Relaxed structures: In0.5Ga0.5As0.9375P0.0625/InAs0.75P0.25 on InP(001)

Each layer is strained to the substrate's lattice, and an alloy is one quasirandom cell.

A superlattice of the two layers (As41Ga10In38P7), relaxed in r2SCAN:
96
Lattice="8.3226 0 0 0 8.3226 0 0 0 36.0583" pbc="T T T"
Ga 4.144 4.228 0.672
In 0.021 8.3 0.743
In 4.153 8.263 0.697
In 0.029 4.18 0.755
As 6.118 4.173 2.116
As 6.234 0.002 2.249
As 2.216 4.256 2.205
As 2.102 8.223 2.317
In 2.142 2.112 3.727
In 6.178 2.13 3.735
Ga 2.129 6.203 3.707
In 6.205 6.205 3.738
As 0.117 6.136 5.111
As 0.001 2.193 5.213
As 4.052 6.24 5.238
As 4.157 2.076 5.384
Ga 0.043 4.197 6.601
Ga 4.127 4.206 6.645
In 0.035 8.295 6.607
Ga 4.12 8.271 6.662
As 6.257 4.273 7.918
As 2.072 4.172 8.028
As 6.149 8.209 8.028
As 2.17 8.319 8.138
Ga 2.113 2.12 9.422
In 6.205 2.115 9.413
Ga 2.061 6.209 9.438
Ga 6.259 6.203 9.427
P 0 6.236 10.674
As 0.107 2.075 10.794
As 4.156 6.136 10.791
As 4.048 2.193 10.916
In 0.032 4.239 12.247
In 0.049 8.234 12.25
Ga 4.115 4.211 12.314
In 4.115 8.284 12.3
As 6.155 4.173 13.669
As 2.153 4.282 13.799
As 6.259 8.321 13.756
As 2.066 8.203 13.908
In 2.078 2.114 15.287
In 6.24 2.11 15.267
Ga 2.098 6.208 15.325
In 6.225 6.222 15.278
As 0.085 6.202 16.734
As 4.166 2.096 16.833
As 8.313 2.117 16.841
As 4.075 6.225 16.768
In 0.023 8.287 18.311
In 4.138 8.305 18.337
In 4.18 4.179 18.387
In 8.301 4.197 18.407
As 2.088 4.176 19.94
P 6.232 4.194 19.882
As 2.077 8.308 19.921
As 6.245 8.291 19.859
In 6.242 2.116 21.348
In 6.203 6.208 21.432
In 2.079 2.076 21.467
In 2.128 6.246 21.516
As 4.2 2.083 22.97
As 8.283 2.085 22.971
P 4.194 6.238 22.99
As 8.298 6.238 22.984
In 8.271 0.002 24.533
In 4.209 4.196 24.503
In 8.276 4.159 24.54
In 4.214 8.286 24.496
As 2.089 4.165 26.03
P 6.234 4.166 26.038
As 2.089 8.319 26.028
P 6.233 8.317 26.035
In 6.24 2.077 27.496
In 6.244 6.244 27.505
In 2.081 2.084 27.592
In 2.076 6.239 27.599
As 4.193 2.087 29.101
As 8.29 2.079 29.12
As 4.193 6.233 29.106
As 8.289 6.243 29.121
In 4.181 0.002 30.646
In 4.218 4.156 30.674
In 8.261 4.165 30.691
In 8.305 8.318 30.696
As 2.087 4.167 32.17
P 6.231 4.158 32.217
As 2.108 8.312 32.215
As 6.216 0 32.262
In 2.105 2.099 33.739
In 6.218 2.14 33.76
In 2.144 6.217 33.771
In 6.179 6.179 33.754
As 8.32 6.234 35.234
As 0.015 2.085 35.276
P 4.165 6.141 35.318
As 4.145 2.181 35.36
